Relaxed structures from a DFT study of a vacancy of N in Si2N2O (Cmc21)

They can include metastable forms and reference structures, such as a clean host or a free molecule. Learned potentials proposed many of the starting structures, and made any amorphous part.

A periodic cell (N63O32Si64, charge +1), relaxed in HSE06:
159
Lattice="-4.4433 -8.2584 -9.7141 4.4433 8.2584 -9.7141 13.33 2.7528 0" pbc="T T T"
N 1.946 -0.677 -17.756
N 6.402 2.085 -17.759
N 11.377 2.055 -17.757
O 8.88 1.121 -17.245
O 13.325 3.887 -17.235
Si 1.57 0.829 -16.995
Si 7.3 0.828 -17.002
Si 10.448 0.826 -16.995
Si 11.755 3.569 -16.998
N 2.492 -2.069 -15.321
N 1.945 0.681 -15.32
N 6.933 0.684 -15.329
N 10.844 0.662 -15.334
N 2.498 3.432 -15.322
N 6.392 3.437 -15.328
N 11.371 3.42 -15.329
O -0.001 -1.153 -14.801
O 8.875 -1.153 -14.822
O 4.441 1.608 -14.8
O 8.886 4.364 -14.809
Si 1.57 -0.825 -14.562
Si 7.3 -0.826 -14.574
Si 10.438 -0.831 -14.571
Si 2.868 1.925 -14.566
Si 6.013 1.929 -14.572
Si 11.756 1.919 -14.568
Si 7.314 4.675 -14.568
Si 10.461 4.674 -14.571
N 2.492 -3.43 -12.9
N 6.395 -3.435 -12.903
N 1.948 -0.674 -12.885
N 6.933 -0.681 -12.902
N 10.835 -0.685 -12.909
N 2.489 2.072 -12.887
N 6.39 2.075 -12.899
N 11.37 2.069 -12.9
N 6.922 4.827 -12.899
N 10.833 4.823 -12.9
N 15.28 7.574 -12.886
O -0.002 -4.363 -12.388
O 4.446 -1.607 -12.383
O 8.878 1.135 -12.358
O 13.321 3.895 -12.366
O 8.881 6.646 -12.389
O 4.432 3.889 -12.344
Si -1.573 -4.677 -12.14
Si 1.572 -4.675 -12.144
Si 2.875 -1.925 -12.146
Si 6.018 -1.929 -12.143
Si 1.562 0.835 -12.139
Si 7.3 0.825 -12.141
Si 10.455 0.824 -12.139
Si 2.861 3.574 -12.13
Si 6.011 3.577 -12.137
Si 11.744 3.578 -12.141
Si 7.31 6.334 -12.145
Si 10.454 6.332 -12.146
N -1.958 -4.829 -10.473
N 1.947 -4.818 -10.472
N 6.934 -4.831 -10.473
N 2.504 -2.067 -10.472
N 6.398 -2.08 -10.471
N 6.888 0.669 -10.475
N 10.851 0.677 -10.471
N 6.369 3.419 -10.46
N 11.368 3.43 -10.469
N 6.925 6.181 -10.475
N 10.819 6.183 -10.472
N 11.372 8.942 -10.472
N 15.278 8.936 -10.472
N 1.938 0.694 -10.447
N 2.467 3.42 -10.437
O 8.887 -1.119 -9.962
O 4.441 7.11 -9.952
O 13.308 7.113 -9.95
O -0.002 -6.644 -9.948
O 4.443 -3.9 -9.948
O 0.01 -1.141 -9.94
O 8.866 4.353 -9.927
Si -1.576 -6.334 -9.711
Si 1.57 -6.326 -9.715
Si 2.873 -3.579 -9.716
Si 6.017 -3.585 -9.713
Si 1.58 -0.835 -9.723
Si 7.311 -0.831 -9.715
Si 10.462 -0.826 -9.711
O 4.404 1.6 -9.745
Si 2.832 1.928 -9.668
Si 6.016 1.916 -9.682
Si 11.762 1.926 -9.715
Si 7.29 4.674 -9.711
Si 10.443 4.675 -9.714
Si 6.014 7.432 -9.714
Si 11.73 7.433 -9.716
Si 14.873 7.442 -9.729
Si 16.201 10.183 -9.717
N 2 -0.642 -8.055
N 15.261 7.549 -8.051
N -1.956 -6.185 -8.039
N 2.485 -3.412 -8.046
N 6.396 -3.442 -8.041
N 6.96 -0.687 -8.037
N 10.851 -0.677 -8.042
N 6.453 2.064 -8.033
N 11.421 2.08 -8.034
N 6.88 4.832 -8.043
N 10.843 4.83 -8.047
N 11.355 7.583 -8.045
O 4.42 3.719 -7.57
O 13.366 3.975 -7.565
O 0.002 -4.36 -7.523
O 4.466 -1.6 -7.527
O 8.922 1.145 -7.513
O 8.87 6.62 -7.535
Si -1.57 -4.68 -7.282
Si 1.573 -4.67 -7.285
Si 2.902 -1.924 -7.283
Si 6.039 -1.931 -7.283
Si 1.57 0.826 -7.297
Si 7.355 0.813 -7.275
Si 10.493 0.829 -7.279
Si 6.036 3.549 -7.283
Si 2.854 3.6 -7.286
Si 11.772 3.601 -7.294
Si 7.295 6.333 -7.282
Si 10.445 6.333 -7.288
N 1.992 0.691 -5.65
N 2.506 -2.069 -5.619
N 6.408 -2.079 -5.612
N 6.953 0.678 -5.608
N 10.866 0.679 -5.607
N 2.468 3.407 -5.645
N 6.386 3.439 -5.611
N 11.405 3.448 -5.622
N 10.824 6.189 -5.617
O 0.021 -1.107 -5.122
O 8.898 -1.138 -5.09
O 4.457 1.615 -5.106
O 8.888 4.35 -5.1
Si 1.593 -0.826 -4.868
Si 10.471 -0.827 -4.851
Si 6.035 1.922 -4.854
Si 11.773 1.936 -4.861
Si 7.318 4.681 -4.856
Si 10.46 4.679 -4.861
Si 7.324 -0.833 -4.849
Si 2.893 1.922 -4.85
N 1.961 -0.669 -3.2
N 6.937 -0.682 -3.181
N 2.493 2.076 -3.194
N 6.398 2.075 -3.185
N 11.391 2.072 -3.19
O 8.889 1.147 -2.666
O 13.332 3.901 -2.67
Si 1.573 0.83 -2.429
Si 7.315 0.828 -2.427
Si 10.461 0.833 -2.434
Si 11.759 3.582 -2.43
N 1.953 0.678 -0.76

A periodic cell (N63O32Si64, net moment 1 μB), relaxed in HSE06:
159
Lattice="-4.4433 -8.2584 -9.7141 4.4433 8.2584 -9.7141 13.33 2.7528 0" pbc="T T T"
N 1.943 -0.691 -17.756
N 6.39 2.098 -17.719
N 11.28 2.071 -17.74
O 13.305 3.846 -17.233
Si 1.557 0.813 -16.997
O 8.788 1.127 -16.95
Si 11.722 3.571 -16.993
Si 10.387 0.824 -16.932
Si 7.18 0.85 -16.737
N 2.466 -2.094 -15.333
N 1.951 0.671 -15.329
N 10.847 0.662 -15.283
N 2.508 3.423 -15.328
N 11.358 3.431 -15.317
N 6.342 3.54 -15.348
O 4.462 1.571 -14.858
O -0.007 -1.134 -14.807
O 8.882 4.378 -14.814
O 8.99 -1.323 -14.743
Si 6.038 1.963 -14.722
Si 7.418 -0.946 -14.638
Si 1.568 -0.834 -14.573
Si 2.887 1.91 -14.583
Si 11.753 1.93 -14.554
Si 7.315 4.728 -14.586
Si 10.455 4.69 -14.562
Si 10.534 -0.859 -14.538
N 6.948 -0.698 -12.979
N 6.461 2.065 -13.028
N 6.383 -3.458 -12.902
N 2.49 -3.437 -12.9
N 1.95 -0.682 -12.905
N 10.892 -0.678 -12.873
N 2.509 2.063 -12.908
N 11.385 2.084 -12.884
N 6.936 4.844 -12.917
N 10.834 4.84 -12.886
N 15.302 7.57 -12.898
O 0.019 -4.388 -12.361
O 4.447 -1.607 -12.404
O 8.906 1.108 -12.408
O 4.462 3.846 -12.392
O 13.334 3.909 -12.384
O 8.883 6.658 -12.354
Si 2.874 -1.924 -12.153
Si 6.021 -1.93 -12.179
Si 1.576 0.829 -12.151
Si 7.323 0.807 -12.215
Si 6.048 3.554 -12.204
Si -1.552 -4.69 -12.118
Si 1.592 -4.689 -12.13
Si 10.48 0.825 -12.136
Si 2.883 3.569 -12.141
Si 11.76 3.594 -12.135
Si 7.306 6.342 -12.14
Si 10.459 6.349 -12.116
N -1.948 -4.833 -10.454
N 1.961 -4.824 -10.456
N 6.923 -4.838 -10.465
N 2.497 -2.06 -10.482
N 6.406 -2.077 -10.504
N 1.952 0.689 -10.478
N 6.914 0.666 -10.538
N 10.842 0.685 -10.462
N 2.474 3.441 -10.469
N 6.425 3.405 -10.526
N 11.383 3.444 -10.464
N 6.904 6.177 -10.477
N 15.264 8.927 -10.459
N 10.834 6.213 -10.437
N 11.379 8.951 -10.446
O 4.445 -3.88 -9.956
O 0.004 -1.135 -9.952
O 8.887 -1.132 -9.98
O 4.438 1.625 -9.963
O 8.886 4.377 -9.963
O 0.004 -6.648 -9.926
O 4.413 7.116 -9.904
O 13.297 7.127 -9.856
Si 6.02 1.915 -9.751
Si -1.574 -6.344 -9.701
Si 1.58 -6.325 -9.675
Si 2.874 -3.563 -9.72
Si 6.02 -3.573 -9.724
Si 1.577 -0.816 -9.721
Si 7.312 -0.824 -9.748
Si 10.458 -0.827 -9.714
Si 2.864 1.935 -9.714
Si 11.761 1.932 -9.711
Si 7.306 4.666 -9.738
Si 10.459 4.689 -9.711
Si 5.995 7.423 -9.708
Si 14.881 7.43 -9.686
Si 16.162 10.174 -9.687
Si 11.724 7.471 -9.633
N 2.489 -3.392 -8.057
N 6.397 -3.423 -8.05
N 1.959 -0.654 -8.05
N 6.946 -0.677 -8.07
N 6.398 2.061 -8.073
N 6.921 4.807 -8.065
N -1.971 -6.194 -8.034
N 10.813 -0.688 -8.038
N 2.482 2.091 -8.044
N 11.384 2.067 -8.04
N 10.835 4.822 -8.041
N 11.292 7.634 -7.956
N 15.248 7.591 -8.007
O -0.023 -4.334 -7.564
O 4.442 3.895 -7.574
O 4.458 -1.589 -7.538
O 8.891 1.157 -7.524
O 13.322 3.902 -7.514
O 8.859 6.61 -7.505
Si -1.584 -4.681 -7.292
Si 1.555 -4.628 -7.315
Si 2.883 -1.892 -7.296
Si 6.029 -1.916 -7.294
Si 1.568 0.846 -7.285
Si 7.319 0.825 -7.3
Si 10.46 0.824 -7.284
Si 2.876 3.594 -7.284
Si 6.008 3.562 -7.307
Si 11.752 3.575 -7.281
Si 7.286 6.309 -7.291
Si 10.432 6.313 -7.273
N 6.403 -2.069 -5.619
N 2.521 -2.021 -5.621
N 1.943 0.706 -5.612
N 6.95 0.673 -5.624
N 10.845 0.664 -5.614
N 2.585 3.436 -5.6
N 6.372 3.416 -5.627
N 11.366 3.406 -5.613
N 10.826 6.129 -5.614
O 8.896 -1.156 -5.076
O 0.008 -1.144 -5.097
O 4.461 1.551 -5.064
O 8.862 4.328 -5.097
Si 1.576 -0.804 -4.859
Si 7.322 -0.829 -4.85
Si 10.472 -0.841 -4.853
Si 6.029 1.908 -4.853
Si 11.762 1.907 -4.853
Si 10.434 4.631 -4.851
Si 7.29 4.661 -4.861
Si 2.897 1.917 -4.846
N 1.95 -0.669 -3.186
N 6.933 -0.675 -3.178
N 2.497 2.073 -3.177
N 6.421 2.071 -3.183
N 11.386 2.057 -3.179
O 8.894 1.123 -2.654
O 13.325 3.897 -2.653
Si 1.571 0.832 -2.421
Si 7.319 0.823 -2.407
Si 10.467 0.812 -2.421
Si 11.754 3.566 -2.42
N 1.946 0.672 -0.75

A periodic cell (N63O32Si64, net moment 1 μB), relaxed in HSE06:
159
Lattice="-4.4433 -8.2584 -9.7141 4.4433 8.2584 -9.7141 13.33 2.7528 0" pbc="T T T"
N 1.95 -0.671 -17.762
N 6.403 2.029 -17.793
N 11.414 2.08 -17.771
O 8.923 1.173 -17.272
O 13.346 3.92 -17.24
Si 7.358 0.784 -17.062
Si 1.586 0.838 -17.003
Si 10.495 0.839 -17.018
Si 11.777 3.586 -17.004
N 10.883 0.692 -15.352
N 2.511 -2.059 -15.33
N 1.97 0.687 -15.332
N 6.505 3.257 -15.314
N 2.52 3.433 -15.316
N 11.405 3.433 -15.332
O 0.026 -1.135 -14.801
O 8.769 -0.803 -14.837
O 4.48 1.542 -14.822
O 8.908 4.353 -14.802
Si 1.597 -0.818 -14.569
Si 10.381 -0.771 -14.583
Si 7.164 -0.56 -14.575
Si 2.906 1.916 -14.571
Si 11.784 1.928 -14.573
Si 7.326 4.601 -14.561
Si 10.481 4.669 -14.573
Si 6.065 1.756 -14.49
N 2.497 -3.431 -12.9
N 6.417 -3.397 -12.9
N 1.974 -0.679 -12.896
N 10.79 -0.679 -12.909
N 2.519 2.068 -12.899
N 11.393 2.066 -12.9
N 6.945 4.797 -12.894
N 10.857 4.814 -12.906
N 15.281 7.583 -12.901
N 6.949 -0.659 -12.842
N 6.375 2.063 -12.821
O -0.017 -4.345 -12.397
O 4.453 -1.612 -12.36
O 4.443 3.918 -12.374
O 13.347 3.891 -12.371
O 8.891 6.63 -12.403
O 8.887 1.188 -12.341
Si -1.593 -4.672 -12.16
Si 1.558 -4.671 -12.154
Si 10.465 6.32 -12.164
Si 2.88 -1.931 -12.132
Si 6.032 -1.908 -12.118
Si 1.593 0.824 -12.138
Si 7.322 0.836 -12.075
Si 10.457 0.835 -12.135
Si 2.873 3.584 -12.145
Si 6.007 3.583 -12.114
Si 11.772 3.574 -12.139
Si 7.32 6.315 -12.15
N -1.955 -4.823 -10.482
N 1.944 -4.833 -10.485
N 6.942 -4.814 -10.478
N 2.49 -2.09 -10.462
N 1.964 0.669 -10.465
N 10.847 0.676 -10.466
N 2.496 3.428 -10.474
N 11.381 3.43 -10.469
N 6.947 6.185 -10.474
N 10.839 6.168 -10.497
N 11.375 8.929 -10.504
N 15.285 8.948 -10.483
N 6.396 -2.067 -10.445
N 6.958 0.689 -10.409
N 6.381 3.443 -10.442
O -0.006 -6.655 -9.978
O 4.445 -3.906 -9.953
O 4.453 7.113 -9.975
O 13.34 7.117 -10.001
O 0.002 -1.142 -9.944
O 8.894 -1.147 -9.909
O 4.447 1.608 -9.939
O 8.885 4.356 -9.929
Si 11.763 7.417 -9.77
Si -1.574 -6.33 -9.726
Si 1.568 -6.349 -9.745
Si 2.869 -3.603 -9.71
Si 6.016 -3.581 -9.707
Si 1.578 -0.839 -9.709
Si 7.319 -0.831 -9.679
Si 10.472 -0.829 -9.704
Si 2.873 1.923 -9.709
Si 6.016 1.933 -9.686
Si 11.759 1.926 -9.707
Si 7.312 4.683 -9.7
Si 10.46 4.676 -9.712
Si 6.023 7.432 -9.722
Si 14.908 7.436 -9.733
Si 16.213 10.192 -9.732
N 11.392 7.554 -8.109
N 15.279 7.582 -8.061
N -1.934 -6.178 -8.049
N 2.504 -3.484 -8.03
N 6.395 -3.436 -8.036
N 1.953 -0.71 -8.035
N 6.92 -0.68 -8.017
N 10.879 -0.674 -8.036
N 2.488 2.064 -8.039
N 6.384 2.085 -8.017
N 11.371 2.085 -8.037
N 6.914 4.838 -8.035
N 10.844 4.838 -8.038
O 8.885 6.655 -7.565
O 0.044 -4.397 -7.458
O 4.429 -1.634 -7.488
O 8.884 1.123 -7.52
O 13.34 3.883 -7.527
O 4.416 3.895 -7.447
Si 1.615 -4.757 -7.261
Si -1.542 -4.68 -7.275
Si 2.856 -1.972 -7.274
Si 6.008 -1.934 -7.272
Si 1.581 0.803 -7.286
Si 7.305 0.832 -7.273
Si 10.463 0.83 -7.282
Si 2.831 3.577 -7.274
Si 6.002 3.594 -7.265
Si 11.761 3.594 -7.285
Si 7.315 6.344 -7.29
Si 10.461 6.358 -7.306
N 2.443 -2.155 -5.61
N 6.405 -2.079 -5.609
N 1.972 0.642 -5.618
N 6.917 0.684 -5.605
N 10.84 0.7 -5.611
N 2.346 3.425 -5.622
N 6.423 3.446 -5.606
N 11.39 3.494 -5.609
N 10.805 6.328 -5.613
O -0.013 -1.122 -5.096
O 8.898 -1.128 -5.112
O 4.417 1.696 -5.125
O 8.916 4.419 -5.095
Si 1.569 -0.862 -4.858
Si 7.321 -0.826 -4.864
Si 10.473 -0.819 -4.86
Si 2.831 1.936 -4.866
Si 6.002 1.944 -4.863
Si 11.746 1.965 -4.861
Si 7.336 4.695 -4.856
Si 10.485 4.771 -4.859
N 1.954 -0.698 -3.189
N 6.941 -0.686 -3.196
N 2.483 2.07 -3.191
N 6.371 2.074 -3.192
N 11.364 2.093 -3.192
O 8.881 1.15 -2.687
O 13.333 3.884 -2.679
Si 7.308 0.83 -2.454
Si 1.574 0.815 -2.436
Si 10.455 0.838 -2.44
Si 11.756 3.597 -2.437
N 1.951 0.68 -0.764

A periodic cell (N63O32Si64, charge -1), relaxed in HSE06:
159
Lattice="-4.4433 -8.2584 -9.7141 4.4433 8.2584 -9.7141 13.33 2.7528 0" pbc="T T T"
N 1.94 -0.691 -17.75
N 6.406 2.079 -17.68
N 11.283 2.063 -17.736
O 13.3 3.846 -17.228
Si 1.554 0.814 -16.991
O 8.788 1.151 -16.953
Si 11.715 3.567 -16.998
Si 10.366 0.822 -16.923
Si 7.209 0.754 -16.535
N 2.456 -2.098 -15.33
N 10.83 0.642 -15.272
N 1.938 0.672 -15.322
N 2.491 3.424 -15.333
N 11.34 3.423 -15.322
N 6.278 3.61 -15.335
O -0.018 -1.135 -14.805
Si 7.502 -0.932 -14.76
O 4.44 1.605 -14.833
Si 6.041 1.988 -14.759
O 8.865 4.387 -14.812
O 9.048 -1.492 -14.651
Si 1.559 -0.836 -14.57
Si 2.878 1.917 -14.577
Si 11.737 1.918 -14.557
Si 7.292 4.747 -14.588
Si 10.44 4.688 -14.568
Si 10.541 -0.894 -14.523
N 6.958 -0.686 -13.048
N 6.458 2.09 -13.034
N 6.385 -3.464 -12.911
N 2.496 -3.439 -12.898
N 1.949 -0.684 -12.902
N 10.925 -0.671 -12.865
N 2.49 2.071 -12.903
N 11.378 2.086 -12.887
N 10.83 4.842 -12.893
N 6.928 4.862 -12.913
N 15.296 7.572 -12.899
O 4.458 -1.608 -12.414
O 8.907 1.103 -12.414
O 4.454 3.859 -12.378
O 13.328 3.902 -12.384
O 8.885 6.665 -12.35
O 0.036 -4.397 -12.347
Si 7.312 0.805 -12.263
Si 2.888 -1.925 -12.155
Si 6.051 -1.909 -12.228
Si 6.045 3.559 -12.211
Si -1.536 -4.688 -12.109
Si 1.609 -4.697 -12.116
Si 1.572 0.828 -12.149
Si 10.477 0.821 -12.139
Si 2.877 3.573 -12.137
Si 11.753 3.592 -12.142
Si 10.462 6.35 -12.115
Si 7.307 6.351 -12.138
N 6.912 0.668 -10.567
N 6.923 -4.84 -10.469
N 2.503 -2.058 -10.483
N 6.421 -2.073 -10.535
N 1.951 0.691 -10.477
N 10.843 0.684 -10.463
N 2.467 3.444 -10.465
N 6.419 3.415 -10.527
N 11.379 3.44 -10.471
N 6.906 6.186 -10.474
N 15.267 8.925 -10.457
N -1.939 -4.834 -10.447
N 1.978 -4.832 -10.446
N 10.842 6.21 -10.442
N 11.377 8.951 -10.445
O 4.452 -3.864 -9.96
O 0.007 -1.133 -9.956
O 8.892 -1.127 -9.986
O 4.437 1.628 -9.965
O 8.883 4.38 -9.976
O 0.018 -6.642 -9.914
O 4.414 7.124 -9.903
Si 7.314 -0.817 -9.774
Si 6.025 1.915 -9.769
O 13.291 7.133 -9.849
Si -1.555 -6.344 -9.692
Si 2.878 -3.564 -9.713
Si 6.027 -3.561 -9.744
Si 1.582 -0.817 -9.721
Si 10.462 -0.827 -9.715
Si 2.864 1.938 -9.714
Si 11.762 1.931 -9.716
Si 7.304 4.67 -9.742
Si 10.458 4.69 -9.719
Si 5.997 7.43 -9.705
Si 14.872 7.432 -9.678
Si 16.161 10.175 -9.684
Si 1.603 -6.331 -9.622
Si 11.712 7.48 -9.612
N 2.488 -3.387 -8.054
N 6.404 -3.42 -8.065
N 6.948 -0.676 -8.087
N 1.961 -0.647 -8.051
N 6.405 2.057 -8.086
N 6.921 4.806 -8.068
N 10.825 4.803 -8.051
N -1.973 -6.196 -8.03
N 10.81 -0.691 -8.039
N 2.484 2.094 -8.043
N 11.391 2.059 -8.044
N 11.266 7.628 -7.96
N 15.248 7.59 -8.001
O -0.026 -4.331 -7.584
O 4.462 -1.586 -7.551
O 4.451 3.891 -7.599
O 8.894 1.157 -7.525
O 13.321 3.901 -7.518
O 8.854 6.59 -7.5
Si -1.578 -4.681 -7.292
Si 1.559 -4.648 -7.315
Si 2.886 -1.89 -7.297
Si 6.032 -1.915 -7.308
Si 7.322 0.822 -7.311
Si 10.464 0.821 -7.287
Si 1.567 0.852 -7.285
Si 2.887 3.598 -7.285
Si 6.013 3.557 -7.317
Si 11.748 3.571 -7.286
Si 7.284 6.305 -7.288
Si 10.435 6.303 -7.277
N 6.402 -2.072 -5.629
N 2.544 -1.987 -5.618
N 1.939 0.722 -5.61
N 6.951 0.67 -5.634
N 10.847 0.661 -5.615
N 2.643 3.443 -5.597
N 6.369 3.412 -5.633
N 11.363 3.39 -5.62
N 10.844 6.1 -5.631
O 8.89 -1.154 -5.077
O 0.015 -1.143 -5.093
O 4.471 1.526 -5.053
O 8.861 4.317 -5.096
Si 1.582 -0.79 -4.858
Si 7.316 -0.83 -4.855
Si 10.467 -0.841 -4.854
Si 6.035 1.904 -4.853
Si 11.766 1.903 -4.855
Si 10.44 4.631 -4.863
Si 7.292 4.656 -4.86
Si 2.911 1.92 -4.844
N 1.956 -0.656 -3.184
N 6.931 -0.674 -3.183
N 2.507 2.079 -3.174
N 6.435 2.072 -3.187
N 11.391 2.054 -3.18
O 8.895 1.121 -2.651
O 13.33 3.897 -2.644
Si 1.577 0.842 -2.417
Si 7.319 0.821 -2.398
Si 10.468 0.813 -2.419
Si 11.755 3.568 -2.425
N 1.955 0.678 -0.745

A periodic cell (N63O32Si64, charge +1), relaxed in DD-r2SCAN (31.1% exact exchange):
159
Lattice="-4.4162 -8.2106 -9.6588 4.4162 8.2106 -9.6588 13.2486 2.7369 0" pbc="T T T"
N 1.928 -0.674 -17.654
N 11.312 2.042 -17.655
N 6.357 2.072 -17.658
O 8.825 1.117 -17.152
O 13.243 3.868 -17.141
Si 1.558 0.826 -16.899
Si 7.255 0.825 -16.907
Si 10.382 0.823 -16.9
Si 11.683 3.55 -16.902
N 2.481 -2.055 -15.234
N 1.927 0.68 -15.232
N 6.895 0.683 -15.242
N 10.771 0.661 -15.246
N 2.488 3.415 -15.234
N 6.347 3.42 -15.241
N 11.305 3.402 -15.241
O -0.002 -1.148 -14.721
O 8.819 -1.148 -14.743
O 4.413 1.596 -14.721
O 8.831 4.338 -14.729
Si 1.559 -0.821 -14.481
Si 7.255 -0.821 -14.493
Si 10.372 -0.826 -14.489
Si 2.851 1.913 -14.484
Si 5.975 1.918 -14.49
Si 11.684 1.907 -14.486
Si 7.269 4.649 -14.487
Si 10.395 4.647 -14.49
N 2.481 -3.411 -12.826
N 6.349 -3.416 -12.829
N 1.93 -0.671 -12.812
N 6.895 -0.678 -12.828
N 10.762 -0.682 -12.834
N 2.478 2.059 -12.813
N 6.345 2.062 -12.825
N 11.305 2.056 -12.826
N 6.884 4.798 -12.825
N 10.761 4.794 -12.826
N 15.181 7.529 -12.812
O -0.003 -4.335 -12.322
O 4.418 -1.595 -12.317
O 8.823 1.132 -12.292
O 4.405 3.87 -12.28
O 13.239 3.876 -12.3
O 8.826 6.611 -12.324
Si -1.564 -4.648 -12.071
Si 1.561 -4.647 -12.076
Si 2.858 -1.912 -12.078
Si 5.98 -1.916 -12.075
Si 1.55 0.831 -12.072
Si 7.256 0.822 -12.073
Si 10.389 0.821 -12.071
Si 2.844 3.555 -12.062
Si 5.973 3.558 -12.069
Si 11.672 3.558 -12.073
Si 7.266 6.299 -12.077
Si 10.389 6.297 -12.078
N -1.942 -4.798 -10.413
N 1.929 -4.787 -10.412
N 6.896 -4.8 -10.413
N 2.494 -2.052 -10.412
N 6.353 -2.065 -10.411
N 1.919 0.693 -10.388
N 6.85 0.667 -10.415
N 10.78 0.676 -10.411
N 2.458 3.403 -10.376
N 6.323 3.401 -10.4
N 11.303 3.413 -10.409
N 6.886 6.148 -10.415
N 10.746 6.15 -10.412
N 11.307 8.893 -10.412
N 15.179 8.887 -10.412
O -0.003 -6.607 -9.896
O 4.416 -3.879 -9.896
O 0.01 -1.135 -9.888
O 8.832 -1.114 -9.911
O 8.811 4.326 -9.874
O 4.413 7.068 -9.9
O 13.226 7.07 -9.897
Si -1.566 -6.297 -9.657
Si 1.559 -6.289 -9.661
Si 2.855 -3.559 -9.662
Si 5.979 -3.564 -9.659
Si 1.569 -0.83 -9.67
Si 7.266 -0.827 -9.661
Si 10.397 -0.821 -9.657
O 4.376 1.589 -9.692
Si 11.69 1.915 -9.661
Si 7.245 4.647 -9.657
Si 10.378 4.648 -9.66
Si 5.976 7.389 -9.66
Si 11.658 7.39 -9.662
Si 14.78 7.399 -9.675
Si 16.102 10.124 -9.662
Si 2.815 1.916 -9.617
Si 5.977 1.905 -9.628
N -1.94 -6.15 -7.993
N 2.474 -3.393 -8
N 6.351 -3.423 -7.995
N 6.923 -0.684 -7.991
N 10.779 -0.675 -7.996
N 1.983 -0.637 -8.01
N 6.41 2.051 -7.987
N 11.356 2.067 -7.988
N 6.84 4.803 -7.998
N 10.772 4.801 -8.001
N 11.29 7.538 -7.999
N 15.163 7.505 -8.005
O 0.001 -4.332 -7.486
O 4.438 -1.588 -7.488
O 8.868 1.141 -7.474
O 4.391 3.695 -7.533
O 13.283 3.954 -7.525
O 8.814 6.583 -7.498
Si 1.559 0.824 -7.258
Si 11.701 3.581 -7.254
Si -1.56 -4.652 -7.242
Si 1.563 -4.641 -7.245
Si 2.884 -1.911 -7.243
Si 6.001 -1.918 -7.243
Si 7.311 0.81 -7.235
Si 10.429 0.826 -7.239
Si 5.996 3.529 -7.243
Si 2.836 3.582 -7.244
Si 7.25 6.297 -7.243
Si 10.379 6.297 -7.248
N 2.495 -2.054 -5.587
N 6.363 -2.064 -5.579
N 1.975 0.69 -5.619
N 6.915 0.676 -5.576
N 10.794 0.678 -5.575
N 2.458 3.39 -5.612
N 6.339 3.422 -5.579
N 11.34 3.431 -5.589
N 10.751 6.156 -5.585
O 0.02 -1.101 -5.097
O 8.843 -1.133 -5.065
O 4.429 1.604 -5.081
O 8.832 4.323 -5.076
Si 1.582 -0.821 -4.842
Si 7.28 -0.828 -4.823
Si 10.405 -0.822 -4.825
Si 2.876 1.911 -4.822
Si 5.996 1.911 -4.828
Si 11.702 1.925 -4.834
Si 7.273 4.654 -4.83
Si 10.394 4.652 -4.835
N 1.943 -0.665 -3.182
N 6.899 -0.679 -3.162
N 2.482 2.063 -3.175
N 6.353 2.062 -3.166
N 11.326 2.059 -3.171
O 8.834 1.143 -2.656
O 13.25 3.882 -2.659
Si 1.562 0.827 -2.416
Si 7.271 0.824 -2.414
Si 10.396 0.83 -2.422
Si 11.688 3.563 -2.417
N 1.935 0.677 -0.755
